Crystal record: CaMnBr5Cl (P1)

This crystal was modelled from CaMnCl6 (C2; itself a constructed crystal) by replacing 83.3% of the Cl by Br in an ordered pattern.

Structure relaxed by r2SCAN+rVV10 in our DFT code. Also run on that structure: G0W0@r2SCAN (VASP).

Computing times, on virtual CPUs of a shared Intel Xeon server
Method | k-points | One run
r2SCAN+rVV10 (our DFT code) | 5×5×5 | 3.6 min on 6 CPUs
HSE06 (VASP) | 3×3×3 | not given
G0W0@r2SCAN (VASP) | 2×2×2 | not given
evGW0@r2SCAN (VASP) | 2×2×2 | not given
PBEsol+DMFT (w2dynamics) | 6×6×6 | not given
One run is the wall time to compute the 8-atom cell from scratch, at fixed geometry with those k-points, plus any analysis of its bands, orbitals and charges, which differs between methods. DMFT's k-points and times are for primitive cells, which can have fewer atoms, and one run covers its bands and all the iterations of its loop.

The G0W0@r2SCAN gap is rough, as its basis and k-mesh aren't fully converged. The formation energy's elemental references include the Br2 molecule and antiferromagnetic fcc Mn. Bulk CaMnBr5Cl was computed with parallel spins. At its relaxed geometry under rVV10, the lower of two antiparallel starts ends within 15 meV per magnetic atom, so the true order is left open.

Band gap (eV): r2SCAN+rVV10 gives 0.73, G0W0@r2SCAN gives 2.28
Formation energy (eV/atom): r2SCAN+rVV10 gives −1.581
Spin moment per atom (μB): r2SCAN+rVV10 gives 0.38
Volume per atom (Å³): r2SCAN+rVV10 gives 29.14

In r2SCAN+rVV10 the valence edge is mainly Br p; the conduction edge is mainly Br p and Mn d. The self-consistent evGW0@r2SCAN in the program VASP gives a band gap of 2.63 eV. Dynamical mean-field theory (PBEsol+DMFT in w2dynamics; U = 6.8 eV and J = 0.76 eV on Mn d; a static U of 3 eV on Br p and 4 eV on Cl p) describes the paramagnet at 600 K. Such results depend on U and J, and a gap is typically 0.6 eV off. The paramagnet is an insulator, whose states are 3% Mn d just below the gap and 36% just above. It has a gap of about 1.1 eV and unscreened d moments of up to 3.4 μB.

At 0 K, r2SCAN+rVV10 finds no imaginary vibration at the zone centre. Its r2SCAN+rVV10 energy of mixing from CaMnCl6 and CaMnBr6 in the C2 structure is −4 meV/atom.

data_CaMnBr5Cl
_symmetry_space_group_name_H-M 'P1'
_symmetry_Int_Tables_number 1
_cell_length_a 6.34
_cell_length_b 6.704
_cell_length_c 6.763
_cell_angle_alpha 60.36
_cell_angle_beta 68.93
_cell_angle_gamma 79.25
loop_
_atom_site_label
_atom_site_fract_x
_atom_site_fract_y
_atom_site_fract_z
Br1 0.2573 0.3835 0.5701
Br2 0.7497 0.3727 0.0369
Br3 0.2432 0.9735 0.3066
Br4 0.7439 0.9634 0.7524
Br5 0.7678 0.6646 0.4522
Cl1 0.2161 0.6549 0.8829
Ca1 0.0237 0.9963 0.9907
Mn1 0.9983 0.6682 0.6696